Relaxed point defects in LaOSe (Cmce)

Each is one defect in a periodic cell, named by the atoms that it adds and removes. Nearby atoms may have rearranged, and its site needn't be the most stable one. Unless it was free, the lattice is the bulk crystal's, which may come from another functional.

One interstitial H atom (HLa16O16Se16, charge +1), relaxed in HSE06:
49
Lattice="6.8107 3.0432 -6.0812 6.8107 -3.0432 6.0812 0 -12.1729 0" pbc="T T T"
Se 6.874 -6.952 -5.271
Se 6.793 -0.855 -5.244
Se 6.822 -9.938 -3.895
Se 6.808 -3.866 -3.897
La 4.523 -6.046 -3.072
La 9.071 -6.014 -2.981
La 4.527 0.011 -3.045
La 9.042 -0.042 -3.028
Se 6.837 -8.25 -2.218
Se 6.778 -2.232 -2.17
O 3.385 -7.52 -1.573
O 10.202 -10.663 -1.48
O 3.382 -10.572 -1.519
O 10.217 -7.606 -1.522
O 3.384 -4.501 -1.524
O 10.186 -4.532 -1.534
O 3.382 -1.452 -1.508
O 10.199 -1.501 -1.512
Se 6.776 -11.305 -0.828
Se 6.797 -5.221 -0.809
La 4.558 -8.959 -0.187
La 9.054 -9.124 0.011
La 2.24 -6.054 -0.003
La 11.334 -6.096 0.012
La 4.525 -3.05 0.015
La 9.064 -3.043 0.004
La 2.301 -0.038 -0.021
La 11.334 -0.029 0.037
Se 6.805 -6.929 0.839
Se 6.778 -0.85 0.817
O 10.185 -10.679 1.526
O 3.403 -7.641 1.495
O 10.194 -7.635 1.516
O 3.382 -4.601 1.527
O 10.205 -4.6 1.531
O 10.197 -1.554 1.532
O 3.596 -10.645 1.559
O 3.4 -1.559 1.568
H 4.509 -10.361 1.815
Se 6.705 -9.944 2.178
Se 6.788 -3.847 2.17
La 9.038 -12.171 3.014
La 4.532 -6.074 3.031
La 9.062 -6.072 3.037
La 4.586 -12.365 3.206
Se 6.768 -8.301 3.898
Se 6.832 -2.27 3.947
Se 6.826 -11.311 5.265
Se 6.817 -5.221 5.282

One interstitial H atom (HLa16O16Se16, atomic moments summing to 0.6 μB), loosely relaxed in HSE06:
49
Lattice="6.8107 3.0432 -6.0812 6.8107 -3.0432 6.0812 0 -12.1729 0" pbc="T T T"
Se 6.795 -0.945 -5.371
Se 6.869 -6.943 -5.184
Se 6.81 -10.118 -4.003
Se 6.81 -3.85 -3.9
La 4.55 -6.064 -3.07
La 9.048 -6.032 -2.971
La 4.545 0.034 -3.048
La 9.02 -0.025 -3.039
Se 6.778 -2.236 -2.16
Se 6.839 -8.083 -2.117
O 3.383 -7.525 -1.585
O 10.196 -10.65 -1.474
O 3.391 -10.56 -1.519
O 10.23 -7.612 -1.527
O 3.396 -4.507 -1.526
O 10.179 -4.537 -1.533
O 10.193 -1.494 -1.494
O 3.381 -1.447 -1.489
Se 6.782 -11.301 -0.897
Se 6.798 -5.123 -0.677
La 4.599 -8.945 -0.212
La 9.029 -9.109 -0.001
La 2.246 -6.064 -0.012
La 11.342 -6.102 0.002
La 4.524 -3.043 0.027
La 9.065 -3.036 0.014
La 2.273 -0.05 -0.006
La 11.353 -0.035 0.052
Se 6.778 -0.853 0.767
Se 6.808 -6.834 0.967
O 10.182 -10.684 1.525
O 3.407 -7.648 1.477
O 10.204 -7.644 1.5
O 3.372 -4.596 1.526
O 10.224 -4.594 1.532
O 10.184 -1.543 1.541
O 3.573 -10.655 1.558
O 3.404 -1.555 1.577
H 4.5 -10.389 1.778
Se 6.697 -10.031 2.124
Se 6.79 -3.764 2.237
La 9.028 -12.168 3.016
La 4.517 -6.077 3.03
La 9.082 -6.075 3.035
La 4.589 -12.363 3.215
Se 6.773 -8.386 3.827
Se 6.832 -2.182 4.019
Se 6.81 -5.333 5.136
Se 6.826 -11.307 5.322

One interstitial H atom (HLa16O16Se16, charge -1), relaxed in HSE06:
49
Lattice="6.8107 3.0432 -6.0812 6.8107 -3.0432 6.0812 0 -12.1729 0" pbc="T T T"
H 6.782 -4.401 -5.528
Se 6.816 -7.041 -5.347
Se 6.811 -0.82 -5.229
Se 6.798 -3.787 -4.127
Se 6.814 -9.953 -3.899
La 4.573 -6.045 -3.072
La 9.05 -6.047 -3.074
La 4.601 -0.024 -3.013
La 9.029 -0.025 -3.015
Se 6.814 -8.28 -2.211
Se 6.824 -2.076 -1.81
O 3.442 -10.617 -1.521
O 10.183 -10.612 -1.527
O 3.447 -7.53 -1.529
O 10.174 -7.528 -1.528
O 3.424 -4.5 -1.532
O 10.197 -4.494 -1.535
O 3.389 -1.463 -1.546
O 10.24 -1.459 -1.542
Se 6.813 -5.172 -0.912
Se 6.813 -11.137 -0.73
La 11.376 -12.153 -0.03
La 4.547 -9.111 0.004
La 9.078 -9.115 -0.002
La 2.309 -6.035 -0.035
La 11.31 -6.033 -0.032
La 4.564 -2.992 -0.004
La 9.066 -2.989 -0.004
La 2.254 0.016 -0.034
Se 6.811 -6.935 0.742
Se 6.816 -0.538 1.054
O 3.368 -10.652 1.496
O 10.265 -10.656 1.5
O 3.402 -7.626 1.517
O 10.22 -7.627 1.514
O 3.4 -4.594 1.509
O 10.229 -4.598 1.514
O 3.363 -1.548 1.497
O 10.274 -1.55 1.495
Se 6.813 -4.005 2.115
Se 6.816 -9.973 2.408
La 4.448 -12.166 3.011
La 9.183 -12.169 3.01
La 4.535 -6.061 3.03
La 9.088 -6.066 3.027
Se 6.814 -2.187 3.646
Se 6.81 -8.157 3.949
Se 6.817 -11.638 4.947
Se 6.813 -5.179 5.272
